Relaxed surfaces of GaAlN2 (Pna21)

Miller indices refer to the conventional cell with roughly a = 5.4 Å, b = 6.3 Å, c = 5.1 Å. A slab's termination, or an adsorbate's site, needn't be the most stable one. Unless it was free, the lattice is the bulk crystal's, which may come from another functional.

A (100) slab (8 Al, 8 Ga and 16 N atoms), relaxed in r2SCAN:
32
Lattice="5.0917 0 0 0 6.2825 0 0 0 23.0683" pbc="T T F"
N 4.481 3.957 7.023
N 4.414 0.751 7.057
Al 2.668 0.782 7.27
Ga 2.687 3.932 7.253
Ga 5.055 2.346 7.813
Al 5.06 5.505 7.814
N 1.921 2.327 7.924
N 1.859 5.528 7.858
N 4.503 5.464 9.692
Al 2.546 2.357 9.766
N 4.427 2.388 9.751
Ga 2.555 5.497 9.764
Ga 5.073 0.787 10.609
N 1.879 3.893 10.599
Al 5.075 3.924 10.598
N 1.947 0.82 10.655
N 4.493 3.961 12.413
Al 2.53 0.783 12.47
N 4.425 0.752 12.469
Ga 2.528 3.929 12.459
Ga 0.009 2.356 13.304
Al 0 5.499 13.302
N 1.882 5.53 13.317
N 1.957 2.323 13.376
N 4.467 5.468 15.144
N 4.405 2.386 15.21
Al 2.514 2.363 15.254
Ga 2.509 5.488 15.256
Ga 0.141 0.791 15.815
Al 0.122 3.923 15.798
N 1.935 0.816 16.045
N 1.868 3.892 16.012

A (110) slab (12 Al, 12 Ga and 24 N atoms), relaxed in r2SCAN with the first 16 atoms held:
48
Lattice="5.0917 0 0 0 8.3134 0 0 0 25.5949" pbc="T T F"
Ga 0.001 0.901 11.084
N 1.961 0.887 11.123
Al 2.545 7.432 11.426
N 4.439 7.42 11.466
N 1.893 3.821 12.109
Al 5.091 3.862 12.103
N 4.439 2.128 12.449
Al 2.545 2.087 12.456
N 1.893 6.843 13.093
Al 5.091 6.83 13.132
N 4.507 5.062 13.436
Ga 2.547 5.048 13.474
Ga 0.001 1.495 14.172
N 1.961 1.535 14.163
Ga 2.547 8.019 14.502
N 4.507 7.979 14.51
N 1.919 5.621 7.015
Ga 0.11 5.489 7.195
N 4.404 3.835 7.365
Al 2.641 4.058 7.499
N 1.868 0.263 8.008
Al 0.114 0.217 8.22
Al 2.514 6.884 8.238
N 4.414 6.878 8.283
Al 5.083 3.236 8.977
N 1.881 3.257 8.981
Ga 2.527 1.453 9.308
N 4.482 1.488 9.32
N 1.969 6.285 10.035
Ga 0.011 6.222 10.078
N 4.509 4.399 10.392
Ga 2.544 4.46 10.395
N 1.963 4.47 15.239
Ga 5.089 4.461 15.191
Al 2.551 2.705 15.524
N 4.447 2.673 15.592
N 1.872 7.398 16.232
Al 5.075 7.451 16.262
Al 2.54 5.682 16.606
N 4.426 5.713 16.564
N 1.873 2.095 17.249
Al 5.069 2.042 17.34
Ga 2.676 0.38 17.357
N 4.482 0.319 17.524
Ga 0.108 4.879 18.112
N 1.921 5.105 18.255
Ga 2.67 3.426 18.407
N 4.475 3.256 18.619

A (010) slab (8 Al, 8 Ga and 16 N atoms), relaxed in r2SCAN:
32
Lattice="5.0917 0 0 0 5.4445 0 0 0 25.0041" pbc="T T F"
N 1.858 3.149 7.044
N 4.462 4.972 6.98
Al 0.095 3.343 7.203
Ga 2.65 4.812 7.202
Ga 5.08 0.477 8.525
Al 2.529 2.261 8.524
N 4.423 2.295 8.525
N 1.941 0.479 8.606
N 1.959 3.191 10.104
Ga 5.088 3.189 10.16
Al 2.538 4.991 10.159
N 4.432 5.025 10.178
N 1.884 0.423 11.686
Al 5.083 0.447 11.712
Ga 2.539 2.258 11.709
N 4.499 2.241 11.752
N 1.884 3.146 13.318
Al 5.083 3.17 13.292
Ga 2.539 4.98 13.295
N 4.499 4.964 13.253
Ga 5.088 0.467 14.844
Al 2.538 2.269 14.845
N 4.432 2.303 14.827
N 1.959 0.469 14.9
N 1.941 3.201 16.398
Ga 5.08 3.199 16.479
Al 2.529 4.983 16.48
N 4.423 5.017 16.479
Al 0.095 0.621 17.801
Ga 2.65 2.089 17.802
N 1.858 0.427 17.96
N 4.462 2.25 18.025

A (120) slab (16 Al, 16 Ga and 32 N atoms), relaxed in r2SCAN:
64
Lattice="5.0917 0 0 0 12.5714 0 0 0 23.0967" pbc="T T F"
N 1.94 3.185 7.046
N 1.869 12.567 7.001
N 1.936 6.293 7.108
N 1.864 9.386 7.065
Ga 0.147 3.148 7.282
Ga 0.14 6.299 7.287
Al 0.118 9.428 7.278
Al 0.125 12.564 7.272
Ga 2.513 1.561 7.815
Al 2.517 4.726 7.847
Al 2.51 7.869 7.84
Ga 2.504 10.989 7.807
N 4.469 1.536 7.929
N 4.404 7.897 7.888
N 4.464 10.999 7.858
N 4.409 4.72 7.956
N 1.886 4.709 9.693
N 1.958 7.901 9.72
N 1.879 1.531 9.752
Al 5.089 1.57 9.774
Al 0.001 4.708 9.776
Ga 0.012 7.865 9.79
Ga 0.009 11.013 9.787
N 1.951 11.009 9.779
Al 2.525 0.008 10.621
N 4.422 0.043 10.626
Ga 2.526 3.133 10.614
N 4.491 3.14 10.598
Ga 2.53 6.282 10.613
Al 2.53 9.441 10.621
N 4.495 6.249 10.659
N 4.427 9.439 10.685
N 1.949 0.043 12.438
N 1.881 9.424 12.411
Ga 5.076 0.01 12.484
N 1.945 3.152 12.499
Ga 5.072 3.159 12.483
N 1.876 6.249 12.471
Al 5.071 6.284 12.476
Al 5.076 9.422 12.476
Al 2.546 1.584 13.321
Al 2.543 4.722 13.323
N 4.424 4.761 13.344
Ga 2.554 7.85 13.31
N 4.497 7.855 13.317
Ga 2.558 10.998 13.307
N 4.432 1.583 13.403
N 4.504 10.962 13.377
N 1.863 1.572 15.141
Al 5.063 1.566 15.25
N 1.923 4.756 15.168
N 1.918 7.864 15.239
N 1.858 10.967 15.208
Ga 5.059 4.731 15.282
Ga 5.05 7.874 15.29
Al 5.056 10.995 15.256
Ga 2.693 3.144 15.815
Al 2.671 6.3 15.825
Al 2.664 9.435 15.818
Ga 2.686 12.564 15.809
N 4.482 -0.001 15.989
N 4.41 9.477 16.032
N 4.486 3.107 16.051
N 4.415 6.297 16.096

A (210) slab (20 Al, 20 Ga and 40 N atoms), relaxed in r2SCAN with the first 31 atoms held:
80
Lattice="5.0917 0 0 0 13.6939 0 0 0 26.0017" pbc="T T F"
Ga 2.547 1.983 10.705
N 1.893 3.809 10.88
Al 5.091 3.786 10.914
Al 2.545 7.395 11.342
N 4.439 7.435 11.348
N 1.893 9.152 11.532
Al 5.091 9.193 11.538
Al 2.545 12.802 11.966
N 4.439 12.778 11.999
Ga 0.001 0.911 12.175
N 1.961 0.886 12.207
Ga 2.547 4.509 12.577
N 4.507 4.468 12.574
Ga 0.001 6.315 12.8
N 1.961 6.355 12.804
Ga 2.547 9.912 13.203
N 4.507 9.938 13.171
N 1.893 11.739 13.378
Al 5.091 11.715 13.412
Al 2.545 1.63 13.84
N 4.439 1.671 13.846
N 1.893 3.388 14.03
Al 5.091 3.428 14.036
Al 2.545 7.037 14.464
N 4.439 7.014 14.497
Ga 0.001 8.84 14.673
N 1.961 8.815 14.705
Ga 2.547 12.438 15.075
N 4.507 12.397 15.072
Ga 0.001 0.55 15.298
N 1.961 0.591 15.302
N 4.408 10.614 6.993
Al 2.651 10.783 7.177
N 1.916 12.411 7.229
Ga 0.099 12.24 7.365
N 4.467 2.318 7.592
Ga 2.654 2.493 7.789
N 1.924 4.196 7.823
Ga 0.11 3.973 7.974
N 4.485 7.761 8.206
N 1.874 9.546 8.329
Al 5.069 9.495 8.314
Ga 2.681 7.835 8.421
Al 2.533 13.182 8.79
N 4.423 13.206 8.838
N 1.878 1.228 9.013
Al 5.08 1.258 8.99
Al 2.538 4.887 9.432
N 4.427 4.86 9.495
Ga 5.081 6.686 9.633
N 1.941 6.651 9.705
N 4.517 10.228 10.058
Ga 2.557 10.294 10.098
N 1.962 12.133 10.299
Ga 5.089 12.072 10.31
N 4.511 2 10.667
Ga 2.542 4.16 15.688
N 4.505 4.16 15.674
Al 0.003 5.931 15.892
N 1.895 5.977 15.888
Al 2.532 9.546 16.38
N 4.418 9.595 16.351
N 1.876 11.304 16.534
Al 5.077 11.343 16.575
N 4.425 1.248 17.014
Al 2.531 1.272 17.01
N 1.946 3.041 17.207
Ga 5.083 3.052 17.224
N 4.483 6.646 17.609
Ga 0.133 8.393 17.572
Ga 2.519 6.726 17.686
N 1.936 8.516 17.771
Ga 2.643 12.26 18.016
N 4.462 12.092 18.15
Al 0.095 0.036 18.187
N 1.859 0.205 18.368
Al 2.642 3.985 18.641
N 4.403 3.826 18.833
Al 0.106 5.426 18.822
N 1.861 5.543 19.037

A (320) slab (28 Al, 28 Ga and 56 N atoms), relaxed in r2SCAN with the first 64 atoms held:
112
Lattice="5.0917 0 0 0 21.767 0 0 0 24.9423" pbc="T T F"
N 4.507 3.135 10.114
Ga 2.547 3.176 10.113
Ga 0.001 4.995 10.127
N 1.961 5.036 10.126
Ga 2.547 8.615 10.114
N 4.507 8.637 10.079
N 1.893 10.45 10.079
Al 5.091 10.431 10.115
Al 2.545 14.064 10.126
N 4.439 14.106 10.127
N 1.893 15.832 10.113
Al 5.091 15.873 10.115
Al 2.545 19.507 10.125
Ga 0.001 21.323 10.126
N 4.439 19.488 10.161
N 1.961 21.301 10.161
Al 2.545 0.461 11.697
N 4.439 0.502 11.698
N 1.893 2.229 11.685
Al 5.091 2.27 11.686
Al 2.545 5.904 11.697
N 4.439 5.884 11.733
Ga 0.001 7.719 11.698
N 1.961 7.698 11.732
Ga 2.547 11.339 11.684
N 4.507 11.298 11.686
Ga 0.001 13.159 11.699
N 1.961 13.2 11.698
Ga 2.547 16.779 11.685
N 4.507 16.8 11.651
N 1.893 18.613 11.65
Al 5.091 18.594 11.687
N 4.507 3.197 13.222
N 1.893 5.01 13.222
Ga 2.547 3.175 13.257
Al 5.091 4.991 13.258
Al 2.545 8.625 13.269
N 4.439 8.666 13.27
N 1.893 10.392 13.256
Al 5.091 10.433 13.257
N 4.439 14.048 13.304
Al 2.545 14.067 13.268
Ga 0.001 15.883 13.269
N 1.961 15.861 13.304
Ga 2.547 19.503 13.256
N 4.507 19.462 13.257
Ga 0.001 21.322 13.27
N 1.961 21.363 13.269
Al 2.545 0.464 14.839
Ga 0.001 2.279 14.84
Ga 2.547 5.899 14.827
N 4.507 5.858 14.828
Ga 0.001 7.719 14.842
N 1.961 7.76 14.84
Ga 2.547 11.339 14.828
N 4.507 11.36 14.794
N 1.893 13.173 14.793
Al 5.091 13.154 14.829
Al 2.545 16.788 14.84
N 4.439 16.829 14.841
N 1.893 18.556 14.827
Al 5.091 18.597 14.829
N 4.439 0.445 14.876
N 1.961 2.258 14.875
N 4.404 3.156 7.021
N 1.915 4.974 7.031
N 4.465 8.591 6.994
N 1.929 10.479 6.992
N 4.411 19.538 6.98
N 1.86 21.269 6.982
Al 2.641 3.344 7.184
Ga 0.097 4.822 7.18
Ga 2.652 8.79 7.174
Ga 0.124 10.267 7.163
Al 2.655 19.68 7.171
Al 0.097 21.134 7.186
Ga 2.537 0.459 8.491
N 4.492 0.48 8.495
N 1.879 2.276 8.492
Al 5.077 2.259 8.495
Al 2.528 5.91 8.504
N 4.42 5.946 8.539
N 1.876 7.665 8.526
Al 5.08 7.698 8.5
Al 2.523 11.421 8.486
N 4.422 11.359 8.549
Ga 5.068 18.521 8.463
N 1.942 18.6 8.513
N 1.952 13.151 8.645
N 4.499 16.729 8.599
Ga 0.144 13.063 8.769
Ga 2.693 16.869 8.753
Al 2.682 3.283 16.2
Ga 0.15 10.346 16.211
Ga 2.671 14.225 16.202
Ga 0.124 15.72 16.209
Ga 2.667 19.679 16.189
Al 0.114 21.153 16.185
N 4.485 19.519 16.325
N 1.879 21.346 16.333
N 4.438 3.201 16.362
N 1.956 10.438 16.386
N 4.486 14.022 16.361
N 1.938 15.915 16.37
N 1.877 4.914 16.451
Al 5.069 4.909 16.476
Al 2.528 8.702 16.49
N 4.425 8.658 16.501
Ga 2.662 6.088 17.766
Al 0.111 7.54 17.767
N 4.47 5.92 17.912
N 1.867 7.737 17.928

A (110) slab (24 Al, 24 Ga and 48 N atoms), relaxed in r2SCAN:
96
Lattice="5.0917 0 0 0 16.6268 0 0 0 26.631" pbc="T T F"
N 1.924 14.57 6.966
Ga 0.12 14.396 7.184
N 4.46 12.72 7.341
Ga 2.648 12.951 7.48
N 1.932 0.873 8.073
N 1.912 9.184 8.062
Ga 0.134 0.809 8.246
Ga 0.094 9.058 8.241
Al 2.518 15.782 8.249
N 4.413 15.727 8.344
N 4.4 7.39 8.395
Al 2.636 7.611 8.523
N 1.872 12.115 9.026
Al 5.076 12.129 8.988
N 1.867 3.821 9.061
Al 2.511 2.121 9.284
N 4.407 2.131 9.338
Al 0.114 3.786 9.278
Al 2.524 10.387 9.327
N 4.416 10.419 9.363
N 1.876 6.821 10.013
Al 5.075 6.8 10.014
N 1.892 15.14 9.991
Al 5.089 15.107 10.062
Ga 2.525 5.019 10.351
N 4.479 5.054 10.376
N 4.501 13.346 10.36
Ga 2.536 13.357 10.409
Ga 0.011 1.479 11.127
N 1.961 1.537 11.074
Ga 5.086 9.798 11.113
N 1.955 9.85 11.083
Ga 2.542 8.017 11.427
N 4.503 7.96 11.427
Ga 2.528 16.333 11.39
N 4.499 16.283 11.414
Ga 5.083 12.773 12.13
Ga 0.005 4.475 12.153
N 1.955 4.461 12.169
N 1.953 12.761 12.17
Al 2.534 2.689 12.446
N 4.432 2.673 12.496
Al 2.539 10.993 12.458
N 4.431 10.978 12.508
N 1.883 7.383 13.138
Al 5.083 7.427 13.137
N 1.886 15.702 13.136
Al 5.084 15.734 13.136
Al 2.537 5.653 13.494
N 4.429 5.697 13.493
Al 2.538 13.973 13.495
N 4.432 14.005 13.495
N 1.885 2.102 14.123
N 1.886 10.407 14.135
Al 5.084 2.087 14.173
Al 5.079 10.391 14.185
Ga 2.537 0.307 14.501
N 4.499 0.319 14.461
Ga 2.55 8.605 14.478
N 4.501 8.62 14.462
N 1.957 5.12 15.204
Ga 5.088 5.063 15.204
N 1.953 13.424 15.217
Ga 5.074 13.374 15.241
N 4.501 3.23 15.548
Ga 2.54 3.282 15.518
Ga 2.557 11.601 15.504
N 4.507 11.543 15.557
Ga 5.082 16.35 16.222
N 1.933 8.026 16.255
Ga 5.071 8.061 16.28
N 1.955 16.361 16.271
Al 2.529 6.281 16.617
N 4.421 6.26 16.618
Al 2.543 14.6 16.569
N 4.438 14.567 16.64
N 1.87 2.661 17.268
Al 5.07 2.693 17.304
N 1.862 10.949 17.293
Al 5.057 10.96 17.347
Al 2.66 9.294 17.353
Al 2.53 0.951 17.643
N 4.417 0.966 17.605
N 4.413 9.259 17.57
Al 0.09 5.469 18.108
N 1.854 5.69 18.236
N 1.867 13.981 18.287
Ga 2.64 4.022 18.39
Ga 2.68 12.272 18.385
Al 5.064 13.925 18.382
N 4.458 3.896 18.569
N 4.478 12.207 18.558
Ga 0.102 0.13 19.151
N 1.914 0.361 19.29
Ga 2.666 15.311 19.447
N 4.47 15.137 19.665

A (210) slab (40 Al, 40 Ga and 80 N atoms), relaxed in r2SCAN:
160
Lattice="5.0917 0 0 0 27.3879 0 0 0 26.6257" pbc="T T F"
N 4.403 24.74 6.931
Al 2.647 24.857 7.147
N 1.853 26.458 7.142
Al 0.091 26.299 7.33
N 4.401 2.707 7.616
N 4.407 16.373 7.622
Al 2.638 2.88 7.807
Al 2.649 16.541 7.807
N 1.911 4.516 7.85
N 1.914 18.171 7.861
Ga 0.094 4.34 7.983
Ga 0.095 18.001 7.997
N 4.462 8.1 8.241
N 4.479 21.761 8.227
Ga 5.061 23.552 8.275
Ga 2.649 8.276 8.443
Ga 2.675 21.886 8.43
N 1.932 23.633 8.357
N 1.918 9.978 8.482
Ga 0.105 9.751 8.636
Ga 2.531 27.243 8.745
N 4.487 27.251 8.761
N 4.48 13.517 8.865
Al 5.066 15.252 8.942
Al 5.074 1.632 8.965
N 1.876 1.66 8.973
N 1.871 15.305 8.958
Ga 2.676 13.593 9.085
Al 2.524 5.271 9.424
Al 2.533 18.94 9.421
N 4.416 5.291 9.468
N 4.423 18.97 9.471
Al 5.074 7.036 9.634
Al 5.079 20.726 9.614
N 1.871 7.011 9.666
N 1.873 20.685 9.655
Al 2.533 10.66 10.095
N 4.431 24.312 10.069
Al 2.54 24.355 10.069
N 4.421 10.625 10.162
Ga 5.078 12.447 10.296
N 1.951 26.127 10.291
Ga 5.079 26.129 10.278
N 1.937 12.42 10.378
N 4.503 2.307 10.673
Ga 2.541 2.362 10.7
N 4.511 15.991 10.681
Ga 2.552 16.057 10.724
N 1.955 4.214 10.925
Ga 5.085 4.155 10.937
Ga 5.085 17.835 10.938
N 1.958 17.896 10.927
N 4.502 7.771 11.316
Ga 2.548 21.438 11.349
N 4.503 21.452 11.292
Ga 2.539 7.76 11.367
N 1.886 9.592 11.542
Al 5.077 23.244 11.477
N 1.884 23.267 11.456
Al 5.082 9.551 11.586
Al 2.536 26.862 11.924
N 4.428 26.902 11.939
Al 2.543 13.153 12.027
N 4.432 13.188 12.017
N 1.884 1.231 12.133
Al 5.083 1.268 12.132
Al 5.081 14.95 12.149
N 1.888 14.918 12.152
Al 2.537 4.878 12.588
N 4.43 4.85 12.628
N 4.434 18.543 12.627
Al 2.543 18.569 12.588
Ga 5.084 6.677 12.812
N 1.956 20.343 12.836
Ga 5.088 20.37 12.791
N 1.953 6.653 12.852
N 4.497 23.926 13.147
N 4.496 10.229 13.241
Ga 2.537 10.274 13.24
Ga 2.537 23.97 13.162
N 1.951 25.817 13.385
Ga 5.083 25.772 13.386
N 1.951 12.12 13.479
Ga 5.083 12.076 13.464
Ga 2.538 1.982 13.813
N 4.499 2.005 13.773
Ga 2.542 15.677 13.834
N 4.502 15.704 13.79
N 1.884 3.808 13.998
Al 5.083 3.78 14.038
N 1.889 17.504 13.999
Al 5.088 17.478 14.037
Al 2.537 7.39 14.494
N 4.43 7.428 14.493
Al 2.535 21.096 14.477
N 4.434 21.128 14.473
N 1.886 22.859 14.609
Al 5.089 22.893 14.598
N 1.882 9.145 14.687
Al 5.082 9.184 14.702
Al 2.536 26.496 15.04
Al 2.531 12.802 15.149
N 4.432 26.455 15.084
N 4.43 12.779 15.169
N 1.956 0.888 15.31
Ga 5.085 0.898 15.259
Ga 0.002 14.608 15.276
N 1.957 14.594 15.334
N 4.501 4.445 15.701
Ga 2.539 4.504 15.689
Ga 2.539 18.212 15.688
N 4.504 18.151 15.699
Ga 5.087 6.297 15.926
Ga 0.007 19.99 15.901
N 1.966 20.055 15.945
N 1.957 6.351 15.953
N 4.483 23.626 16.248
Ga 2.534 9.917 16.347
N 4.497 9.919 16.335
Ga 2.532 23.599 16.329
N 1.875 25.421 16.464
Al 5.079 25.386 16.531
N 1.886 11.735 16.557
Al 5.086 11.691 16.557
Al 2.528 1.622 16.991
N 4.417 1.647 16.96
Al 2.533 15.32 17.012
N 4.419 15.362 16.971
N 1.87 3.368 17.158
Al 5.07 3.387 17.202
N 1.877 17.076 17.155
Al 5.079 17.106 17.205
Ga 0.13 22.453 17.541
Al 2.528 7.027 17.661
N 4.422 6.999 17.653
N 4.417 20.742 17.668
Al 2.52 20.795 17.684
N 1.934 22.529 17.761
N 1.942 8.796 17.865
Ga 5.077 8.803 17.881
Ga 2.651 26.295 17.99
N 4.464 26.068 18.143
Ga 0.103 0.383 18.183
Ga 0.13 14.16 18.196
N 4.478 12.414 18.269
N 1.916 0.558 18.385
Ga 2.515 12.494 18.351
N 1.933 14.286 18.399
Ga 2.64 4.318 18.643
Ga 2.641 18.045 18.628
N 4.457 4.143 18.775
Al 0.092 5.779 18.819
N 4.46 17.875 18.765
Al 0.103 19.505 18.819
N 1.855 5.951 19.01
N 1.861 19.673 19.004
Al 2.637 9.747 19.295
N 4.399 9.588 19.484
Al 0.101 11.189 19.479
N 1.857 11.306 19.694
